Cu2PbAs2 (I-42d)

This crystal was modelled from Cu2SiP2 (I-42d; itself a constructed crystal) by replacing Si by Ge, then replacing P by As, then replacing Ge by Pb.

r2SCAN: meta-GGA DFT (VASP), gave the structure
HSE06: hybrid DFT (VASP), at the r2SCAN geometry
PBEsol: plane-wave DFT (VASP), relaxed for itself

Computing times, on virtual CPUs of a shared Intel Xeon server
Method | k-points | One run
r2SCAN (VASP) | 7×7×7 | not given
PBEsol (VASP) | 7×7×7 | not given
OFR2 (VASP) | 7×7×7 | not given
MS2 (GPAW) | 7×7×7 | 3 min on 8 CPUs
HSE06 (VASP) | 6×6×6 | not given
One run is the wall time to compute the 10-atom cell from scratch, at fixed geometry with those k-points, plus any analysis of its bands, orbitals and charges, which differs between methods. HSE06 (VASP) takes its exact exchange from every second k-point along each axis.

A machine-learned potential finds that this structure, once disturbed, distorts and gains at least 161 meV per atom. Optical values are for the mean permittivity over polarisations, from direct transitions, broadened by 0.1 eV or more, and lack excitons, local fields and phonons. They have a k-mesh of their own (10×10×10), which can leave them a few per cent off. Free electrons have Gaussian fillings of 0.2 eV here, and an assumed damping of 0.1 eV. In tests on known metals, the reflectance of orange or red light was typically 5 points off, but up to 30 in coloured ones such as copper and gold. In tests on known crystals, the index and extinction at 193 nm were typically 0.1 off, and at times 0.6. HSE06 tends to make a metal's bands too wide and its moments too large, so a GGA is often nearer to measurement. The density of states is a broadened average over interpolated bands, and can be 20% or more from the value at the Fermi level itself.

Formation energy (eV/atom): r2SCAN gives 0.171, PBEsol gives 0.256
Volume per atom (Å³): r2SCAN gives 21.67, PBEsol gives 21.25
Reflectance at 589 nm (%): r2SCAN gives 48.9, PBEsol gives 47.3
Refractive index at 589 nm: r2SCAN gives 2.43, PBEsol gives 2.75
Extinction coefficient at 193 nm: r2SCAN gives 2.09, PBEsol gives 2.13
Density of states at E_F (states/eV per atom): r2SCAN gives 0.34, HSE06 gives 0.21, PBEsol gives 0.38

It has no band gap in r2SCAN, and the states at the Fermi level are mainly As p and Cu d. It has none in HSE06 either. Local-orbital LDA in the program SIESTA disagrees on the formation energy, giving 0.391 eV/atom.

At 0 K, the machine-learned potential PET-OMAD-S finds it unstable, with imaginary vibration at the zone centre (down to 79i cm⁻¹). In r2SCAN it is unstable against its elements.

The crystal is tetragonal, I-42d (No. 122), with a = 7.277 Å, c = 8.187 Å. Its sites are Pb 4a (0, 0, 0); As 8d (1/4, 0.241, 0.375); Cu 8d (0.415, 1/4, 0.125).